Relaxed crystal structures

Ba2Pd2Hg (Immm), relaxed in r2SCAN+rVV10:
{"group": "Immm", "cell": {"a": 4.837, "b": 5.902, "c": 9.471}, "sites": [["Ba", "4i", 0, 0, 0.3016], ["Hg", "2b", 0, 0.5, 0.5], ["Pd", "4g", 0, 0.2583, 0]]}

Ca2Pd2Cd (Immm), relaxed in r2SCAN+rVV10:
{"group": "Immm", "cell": {"a": 4.436, "b": 5.869, "c": 8.56}, "sites": [["Ca", "4i", 0, 0, 0.2983], ["Cd", "2b", 0, 0.5, 0.5], ["Pd", "4g", 0, 0.2701, 0]]}

Ba2Hg3 (Immm), relaxed in r2SCAN+rVV10:
{"group": "Immm", "cell": {"a": 5.027, "b": 7.047, "c": 9.373}, "sites": [["Ba", "4i", 0, 0, 0.2878], ["Hg", "2b", 0, 0.5, 0.5], ["Hg", "4g", 0, 0.286, 0]]}

Ba4Hg (Immm), relaxed in r2SCAN+rVV10:
{"group": "Immm", "cell": {"a": 4.171, "b": 9.767, "c": 12.77}, "sites": [["Ba", "4i", 0, 0, 0.2256], ["Hg", "2b", 0, 0.5, 0.5], ["Ba", "4g", 0, 0.2823, 0]]}

Ba2Pd2Tl (Immm), relaxed in r2SCAN+rVV10:
{"group": "Immm", "cell": {"a": 4.74, "b": 6.064, "c": 9.709}, "sites": [["Ba", "4i", 0, 0, 0.2993], ["Tl", "2b", 0, 0.5, 0.5], ["Pd", "4g", 0, 0.266, 0]]}

Ba2HgBi2 (Immm), relaxed in r2SCAN+rVV10:
{"group": "Immm", "cell": {"a": 5.178, "b": 7.898, "c": 9.443}, "sites": [["Ba", "4i", 0, 0, 0.2795], ["Hg", "2b", 0, 0.5, 0.5], ["Bi", "4g", 0, 0.3044, 0]]}

Ra2TlBi2 (Immm), relaxed in r2SCAN+rVV10:
{"group": "Immm", "cell": {"a": 5.25, "b": 7.532, "c": 10.446}, "sites": [["Ra", "4i", 0, 0, 0.2889], ["Tl", "2b", 0, 0.5, 0.5], ["Bi", "4g", 0, 0.2923, 0]]}

Ra2PbBi2 (Immm), relaxed in r2SCAN+rVV10:
{"group": "Immm", "cell": {"a": 5.081, "b": 7.581, "c": 10.602}, "sites": [["Ra", "4i", 0, 0, 0.2857], ["Pb", "2b", 0, 0.5, 0.5], ["Bi", "4g", 0, 0.2911, 0]]}

Ra2Hg2Pb (Immm), relaxed in r2SCAN+rVV10:
{"group": "Immm", "cell": {"a": 5.17, "b": 6.977, "c": 10.079}, "sites": [["Ra", "4i", 0, 0, 0.2947], ["Pb", "2b", 0, 0.5, 0.5], ["Hg", "4g", 0, 0.2825, 0]]}

Ra2Ca2Hg (Immm), relaxed in r2SCAN+rVV10:
{"group": "Immm", "cell": {"a": 4.067, "b": 8.821, "c": 12.876}, "sites": [["Ra", "4i", 0, 0, 0.2387], ["Hg", "2b", 0, 0.5, 0.5], ["Ca", "4g", 0, 0.2785, 0]]}

Ra2Ba2Hg (Immm), relaxed in r2SCAN+rVV10:
{"group": "Immm", "cell": {"a": 4.255, "b": 9.757, "c": 13.1}, "sites": [["Ra", "4i", 0, 0, 0.2289], ["Hg", "2b", 0, 0.5, 0.5], ["Ba", "4g", 0, 0.2816, 0]]}

Ra2Ag2Pb (Immm), relaxed in r2SCAN+rVV10:
{"group": "Immm", "cell": {"a": 5.152, "b": 6.457, "c": 9.97}, "sites": [["Ra", "4i", 0, 0, 0.2951], ["Pb", "2b", 0, 0.5, 0.5], ["Ag", "4g", 0, 0.2823, 0]]}

Ba2Ag2Pb (Immm), relaxed in r2SCAN:
{"group": "Immm", "cell": {"a": 5.118, "b": 6.439, "c": 9.71}, "sites": [["Ba", "4i", 0, 0, 0.2954], ["Pb", "2b", 0, 0.5, 0.5], ["Ag", "4g", 0, 0.2828, 0]]}

Ra2Pt2Hg (Immm), relaxed in r2SCAN:
{"group": "Immm", "cell": {"a": 4.875, "b": 5.993, "c": 9.885}, "sites": [["Ra", "4i", 0, 0, 0.3045], ["Hg", "2b", 0, 0.5, 0.5], ["Pt", "4g", 0, 0.2603, 0]]}

Ra2Pd2Ag (Immm), relaxed in r2SCAN+rVV10:
{"group": "Immm", "cell": {"a": 4.851, "b": 5.859, "c": 9.769}, "sites": [["Ra", "4i", 0, 0, 0.3049], ["Ag", "2b", 0, 0.5, 0.5], ["Pd", "4g", 0, 0.2501, 0]]}

Ra2Pd3 (Immm), relaxed in r2SCAN+rVV10:
{"group": "Immm", "cell": {"a": 4.807, "b": 5.685, "c": 9.622}, "sites": [["Ra", "4i", 0, 0, 0.3059], ["Pd", "2b", 0, 0.5, 0.5], ["Pd", "4g", 0, 0.2489, 0]]}

Ra2Pt2Ag (Immm), relaxed in r2SCAN+rVV10:
{"group": "Immm", "cell": {"a": 4.844, "b": 5.757, "c": 9.764}, "sites": [["Ra", "4i", 0, 0, 0.3064], ["Ag", "2b", 0, 0.5, 0.5], ["Pt", "4g", 0, 0.2521, 0]]}
